Relaxed crystal structures

Ba5(BO3)3(CN) (C2221), relaxed in HSE06:
{"group": "C222_1", "cell": {"a": 10.458, "b": 14.785, "c": 8.016}, "sites": [["Ba", "4a", 0.2413, 0, 0], ["Ba", "4b", 0, 0.3626, 0.25], ["Ba", "4b", 0, 0.6459, 0.25], ["Ba", "8c", 0.1366, 0.1291, 0.433], ["B", "4a", 0.6264, 0, 0], ["B", "8c", 0.195, 0.2098, 0.0307], ["C", "4b", 0, 0.8831, 0.25], ["O", "4a", 0.4937, 0, 0], ["O", "8c", 0.1217, 0.1478, 0.1163], ["O", "8c", 0.1448, 0.2935, 0.9925], ["O", "8c", 0.1797, 0.3116, 0.4883], ["O", "8c", 0.1904, 0.4996, 0.1507], ["N", "4b", 0, 0.962, 0.25]]}

BaMg(CO3)2 (R-3c), relaxed in HSE06:
{"group": "R-3c", "cell": {"a": 5.013, "c": 34.109}, "sites": [["Ba", "6a", 0, 0, 0.25], ["Mg", "6b", 0, 0, 0], ["C", "12c", 0, 0, 0.131], ["O", "36f", 0.0443, 0.4736, 0.2967]]}

Ba(SCN)Cl (P21/m), relaxed in HSE06:
{"group": "P2_1/m", "cell": {"a": 5.878, "b": 4.652, "c": 8.864, "beta": 99.16}, "sites": [["Ba", "2e", 0.2093, 0.25, 0.3019], ["C", "2e", 0.3932, 0.25, 0.8426], ["N", "2e", 0.5754, 0.25, 0.8056], ["S", "2e", 0.1393, 0.25, 0.8953], ["Cl", "2e", 0.7486, 0.25, 0.4529]]}

Ba(SCN)Cl (P21/m), relaxed in HSEsol:
{"group": "P2_1/m", "cell": {"a": 5.815, "b": 4.589, "c": 8.596, "beta": 99.33}, "sites": [["Ba", "2e", 0.2095, 0.25, 0.3006], ["C", "2e", 0.3943, 0.25, 0.8452], ["N", "2e", 0.5793, 0.25, 0.8088], ["S", "2e", 0.1368, 0.25, 0.8965], ["Cl", "2e", 0.7478, 0.25, 0.4494]]}

NaBa4CuO4(CO3)2 (I-42m), relaxed in HSE06:
{"group": "I-42m", "cell": {"a": 5.838, "c": 15.432}, "sites": [["Na", "2a", 0, 0, 0], ["Ba", "8h", 0, 0.5, 0.1163], ["Cu", "2b", 0, 0, 0.5], ["C", "4e", 0, 0, 0.2338], ["O", "4e", 0, 0, 0.15], ["O", "8i", 0.1356, 0.1356, 0.2738], ["O", "8i", 0.2217, 0.2217, 0.5027]]}

Ba(SCN)2 (C2/c), relaxed in HSE06:
{"group": "C2/c", "cell": {"a": 10.587, "b": 6.846, "c": 8.684, "beta": 91.57}, "sites": [["Ba", "4e", 0, 0.1065, 0.25], ["C", "8f", 0.1197, 0.3512, 0.6086], ["N", "8f", 0.0629, 0.2174, 0.5586], ["S", "8f", 0.1997, 0.4653, 0.18]]}

BaC2O4·H2O (C2/m), relaxed in HSE06:
{"group": "C2/m", "cell": {"a": 10.226, "b": 7.925, "c": 6.931, "beta": 121.52}, "sites": [["Ba", "4i", 0.2172, 0, 0.3175], ["H", "8j", 0.0439, 0.3979, 0.8216], ["C", "8j", 0.1387, 0.0987, 0.7602], ["O", "4i", 0.4759, 0, 0.2677], ["O", "8j", 0.0876, 0.1669, 0.8705], ["O", "8j", 0.1869, 0.1702, 0.6493]]}

BaCa(CO3)2 (P321), relaxed in HSE06:
{"group": "P321", "cell": {"a": 8.688, "c": 6.201}, "sites": [["Ba", "3e", 0.3128, 0, 0], ["Ca", "3f", 0.6395, 0, 0.5], ["C", "2c", 0, 0, 0.2646], ["C", "2d", "1/3", "2/3", 0.187], ["C", "2d", "1/3", "2/3", 0.6473], ["O", "6g", 0.0047, 0.8552, 0.2583], ["O", "6g", 0.1797, 0.6536, 0.1841], ["O", "6g", 0.1905, 0.515, 0.6437]]}

Y(CO3)F (P-62c), relaxed in HSE06:
{"group": "P-62c", "cell": {"a": 6.784, "c": 9.476}, "sites": [["Y", "6g", 0.3443, 0, 0], ["F", "2a", 0, 0, 0], ["F", "4f", "2/3", "1/3", 0.0573], ["C", "6h", 0.3209, 0.3004, 0.25], ["O", "6h", 0.3172, 0.1115, 0.25], ["O", "12i", 0.3234, 0.3955, 0.133]]}

BaZn(CO3)F2 (P63/m), relaxed in HSE06:
{"group": "P6_3/m", "cell": {"a": 4.861, "c": 10.002}, "sites": [["Ba", "2b", 0, 0, 0], ["Zn", "2c", "1/3", "2/3", 0.25], ["C", "2d", "2/3", "1/3", 0.25], ["O", "6h", 0.3802, 0.1037, 0.25], ["F", "4f", "1/3", "2/3", 0.0484]]}
